KTlS (P3m1)

This crystal was derived from RbTlS (P3m1; itself a constructed crystal) by replacing Rb by K.

How was it computed?
VASP relaxed the cell in r2SCAN, with PBE PAW potentials (S, K_sv, Tl_d), a 520 eV cutoff, Gaussian smearing of 0.02 eV. That geometry also served for the hybrid HSE06 (VASP).

Computing times, on virtual CPUs of a shared Intel Xeon server
Method | k-points | One run
r2SCAN (VASP) | 8×8×5 | not given
rSCAN (GPAW) | 8×8×5 | 85 s on 2 CPUs
SCAN+rVV10 (VASP) | 8×8×5 | not given
DD-r2SCANH (VASP) | 4×4×3 | not given
HSE06 (VASP) | 4×4×3 | not given
RPA@r2SCAN (VASP) | n/a | not given
One run is the wall time to compute the 3-atom cell from scratch, at fixed geometry with those k-points, plus any analysis of its bands, orbitals and charges, which differs between methods. One run of DD-r2SCANH (VASP) leaves out the run for its permittivity. Semilocal runs correct the energies, forces and stresses of HSE06 (VASP) for a coarse k-mesh, and a single run's time leaves them out. The RPA's time for a cell covers about twenty starts of its program, on the primitive cell and several k-meshes, which count as one run.

Spin-orbit coupling is left out of the gap, though the crystal holds Tl. The formation energy's elemental references include the S8 molecule. A mobility here is the drift mobility that phonons alone allow, with no impurities, defects or alloy disorder; a Hall mobility can be 0.6 to 2 times that. It is from the Boltzmann equation at the r2SCAN geometry, with bands fitted to a separate HSE06 run and spin–orbit coupling added. The phonons and couplings are PBEsol's, as the program for them takes no meta-GGA. The phonons are adjusted to match the speeds of sound and zone-centre vibrations of r2SCAN (VASP), and PBEsol's permittivity is lowered by a rule tuned to measured ones. In tests with r2SCAN the mobility was 0.7 to 1.2 times the highest measured one for the purest crystals (Si, Ge, GaAs and InP). Across 33 crystals this ratio was typically 1.3, as it was with PBEsol, and between 0.8 and 5 in four cases out of five. A change of under about 10% can be numerical. The HSE06 k-mesh is coarse, which can put its gap about 0.05 eV off.

Where are the atoms?
The crystal is trigonal (P3m1). Its primitive cell in extended XYZ format, in Å:
3
Lattice="4.2529 0 0 -2.1264 3.6831 0 0 0 6.1271" pbc="T T T"
S 2.126 1.228 4.321
K 0 0 0.027
Tl 0 2.455 2.857

What is known of its stability?
At 0 K, r2SCAN finds no imaginary vibration at the zone centre. The RPA's numerical error is about 5 meV per atom in a crystal with a clear gap and 15 in one without, or at times three times that, so it doesn't resolve smaller differences. In RPA@r2SCAN (VASP), at the r2SCAN geometry, this crystal's formation energy from the elements is −0.868 eV/atom.

What does the calculation predict?
Method | Band gap (eV) | Formation energy (eV/atom) | Volume per atom (Å³) | Electron mobility at 300 K (mean over directions), in cm²/(V s)
r2SCAN | 1.93 | −0.864 | 31.99 | 95.1
HSE06 | 2.25 | n/a | n/a | n/a

In r2SCAN the gap is indirect; the valence edge is mainly S p; the conduction edge is mainly Tl p and S s. LDA in the program GPAW disagrees on the volume per atom, giving 28.77 Å³. Local-orbital PBEsol+D3(BJ) in the program SIESTA disagrees on the volume per atom, giving 29.39 Å³.